Relaxed structures: I4/mmm CaO2(001) on P21/c ZrO2(11-1)

4 cells of CaO2(001) on 1 of ZrO2(11-1), with [010] along [101]; the film is strained by +3.8% and +0.0% in the plane and −1.5% along its normal. The learned potential PET-MAD placed the film on the substrate, for up to three pairs of terminations. DFT then relaxed up to 6 Å on each side of the interface, with the rest of the substrate held and the rest of the film rigid, and the same atoms of each slab alone.

The interface (24 Ca, 96 O and 24 Zr atoms), relaxed in r2SCAN+rVV10:
144
Lattice="6.7735 0 0 3.2502 6.5664 0 0 0 51.2" pbc="T T F"
O 4.405 2.139 6.683
O 1.409 1.271 7.13
O 6.147 4.508 7.218
O 6.006 0.114 7.611
Zr 6.158 2.23 7.574
O 3.123 4.295 7.831
Zr 4.511 5.889 7.85
Zr 3.013 2.236 8.113
Zr 7.934 5.181 8.129
O 3.235 0.074 8.644
O 7.782 3.197 8.828
O 4.978 2.363 9.18
O 4.263 6.176 9.818
O 8.239 5.456 10.21
O 2.769 2.034 10.405
Zr 6.24 6.392 10.749
O 6.053 4.342 10.898
Zr 8.021 3.399 10.986
Zr 4.729 2.778 11.172
O 6.696 1.851 11.301
Zr 9.738 6.395 11.443
O 3.222 4.189 11.766
O 4.497 0.752 11.948
O 4.926 6.53 12.326
O 7.801 3.821 13.01
O 4.98 3.032 13.388
O 9.509 6.17 13.578
Zr 2.99 3.955 13.909
O 2.789 1.919 14.065
Zr 4.752 1.017 14.172
Zr 1.475 0.35 14.331
O 6.688 6.014 14.438
Zr 6.487 3.979 14.594
O 6.742 1.763 14.925
O 4.497 4.901 15.115
O 8.45 4.113 15.493
O 4.551 1.404 16.177
O 1.73 0.616 16.555
O 6.259 3.754 16.745
Zr 6.514 1.538 17.076
O 9.563 6.069 17.232
Zr 4.752 5.167 17.339
Zr 8.249 4.5 17.497
O 3.438 3.598 17.605
Zr 3.237 1.562 17.761
O 6.742 5.913 18.092
O 1.247 2.485 18.282
O 5.2 1.696 18.66
O 4.551 5.554 19.344
O 8.494 4.762 19.724
O 3.011 1.341 19.907
Zr 6.52 5.696 20.228
Zr 1.499 2.741 20.528
O 6.314 3.673 20.472
O 6.939 1.178 20.721
Zr 4.998 2.082 20.676
Zr 3.212 5.716 20.913
O 3.502 3.492 21.267
O 4.756 0.072 21.467
O 5.186 5.986 21.789
O 8.112 2.98 22.543
O 5.224 2.265 22.925
O 3.002 5.435 23.027
Zr 3.285 3.247 23.451
Zr 5.096 0.295 23.722
Zr 4.997 6.152 23.744
O 6.99 5.293 23.8
O 3.125 1.2 24.063
Zr 6.813 3.265 24.167
O 7.07 1.017 24.41
O 4.811 4.253 24.518
O 1.976 3.481 24.994
O 4.989 0.177 25.872
O 6.494 3.173 26.329
Ca 2.289 1.612 26.363
O 7.114 6.407 26.779
Ca 8.926 4.786 26.864
O 3.754 3.182 27.041
O 4.111 6.484 26.993
O 7.434 3.075 27.48
Ca 5.807 1.362 27.631
Ca 5.417 4.703 27.629
O 3.511 6.008 28.275
O 4.291 2.866 28.368
O 2.071 1.437 29.987
O 5.509 1.457 30.009
O 8.876 4.699 29.978
O 5.748 4.829 29.992
Ca 3.818 2.98 30.584
Ca 3.902 6.244 30.648
Ca 7.305 2.98 30.832
Ca 7.322 6.261 30.937
O 2.345 1.249 31.456
O 5.731 1.249 31.456
O 2.276 4.532 31.456
O 5.663 4.532 31.456
O 4.005 2.891 33.224
O 7.391 2.891 33.224
O 3.936 6.174 33.224
O 7.323 6.174 33.224
Ca 2.345 1.249 33.973
Ca 5.732 1.249 33.973
Ca 2.276 4.532 33.973
Ca 5.663 4.532 33.973
O 4.004 2.891 34.722
O 7.391 2.891 34.722
O 3.936 6.174 34.722
O 7.322 6.174 34.722
O 2.345 1.249 36.49
O 5.732 1.249 36.49
O 2.277 4.532 36.49
O 5.664 4.532 36.49
Ca 4.004 2.891 37.239
Ca 7.391 2.891 37.239
Ca 3.936 6.174 37.239
Ca 7.322 6.174 37.239
O 2.345 1.249 37.988
O 5.731 1.249 37.988
O 2.276 4.532 37.988
O 5.663 4.532 37.988
O 4.005 2.891 39.756
O 7.391 2.891 39.756
O 3.936 6.174 39.756
O 7.323 6.174 39.756
Ca 2.23 1.348 40.456
Ca 5.617 1.348 40.456
Ca 5.549 4.631 40.456
Ca 8.936 4.631 40.456
O 3.738 3.116 41.207
O 7.124 3.116 41.207
O 3.669 6.399 41.207
O 7.056 6.399 41.207
O 2.228 1.321 42.993
O 5.615 1.321 42.993
O 5.547 4.604 42.993
O 8.933 4.604 42.993
Ca 3.885 2.979 43.673
Ca 7.271 2.979 43.673
Ca 3.816 6.262 43.673
Ca 7.203 6.262 43.673
O 2.219 1.358 44.496
O 5.605 1.358 44.496
O 5.537 4.641 44.496
O 8.924 4.641 44.496

The strained slab of I4/mmm CaO2(001) alone (24 Ca and 48 O atoms), relaxed in r2SCAN+rVV10:
72
Lattice="6.7735 0 0 3.2502 6.5664 0 0 0 32" pbc="T T F"
O 3.664 3.207 7.227
O 7.048 3.204 7.22
O 4.016 6.468 7.186
O 7.402 6.475 7.179
Ca 5.382 4.676 7.941
Ca 8.766 4.681 7.924
Ca 2.424 1.361 7.987
Ca 5.812 1.358 7.99
O 4.119 2.857 8.614
O 7.504 2.864 8.609
O 3.677 6.165 8.618
O 7.069 6.17 8.612
O 2.069 1.53 10.389
O 5.458 1.533 10.39
O 5.638 4.814 10.366
O 9.022 4.81 10.365
Ca 3.857 3.037 11.066
Ca 7.246 3.038 11.069
Ca 3.932 6.29 11.134
Ca 7.32 6.291 11.134
O 2.347 1.247 11.822
O 5.734 1.247 11.822
O 2.278 4.53 11.822
O 5.665 4.53 11.822
O 4.006 2.889 13.59
O 7.393 2.889 13.59
O 3.938 6.172 13.59
O 7.325 6.172 13.59
Ca 2.347 1.247 14.339
Ca 5.734 1.247 14.339
Ca 2.278 4.53 14.339
Ca 5.665 4.53 14.339
O 4.006 2.889 15.088
O 7.393 2.889 15.088
O 3.938 6.172 15.088
O 7.324 6.172 15.088
O 2.347 1.247 16.856
O 5.734 1.247 16.856
O 2.279 4.53 16.856
O 5.666 4.53 16.856
Ca 4.006 2.888 17.605
Ca 7.393 2.888 17.605
Ca 3.938 6.172 17.605
Ca 7.324 6.172 17.605
O 2.347 1.247 18.354
O 5.734 1.247 18.354
O 2.278 4.53 18.354
O 5.665 4.53 18.354
O 4.006 2.889 20.122
O 7.393 2.889 20.122
O 3.938 6.172 20.122
O 7.325 6.172 20.122
Ca 2.232 1.346 20.822
Ca 5.619 1.346 20.822
Ca 5.551 4.629 20.822
Ca 8.938 4.629 20.822
O 3.74 3.114 21.573
O 7.126 3.114 21.573
O 3.671 6.397 21.573
O 7.058 6.397 21.573
O 2.23 1.319 23.359
O 5.617 1.319 23.359
O 5.549 4.602 23.359
O 8.935 4.602 23.359
Ca 3.887 2.977 24.04
Ca 7.273 2.977 24.04
Ca 3.818 6.26 24.04
Ca 7.205 6.26 24.04
O 2.22 1.355 24.863
O 5.607 1.355 24.863
O 5.539 4.639 24.863
O 8.926 4.639 24.863
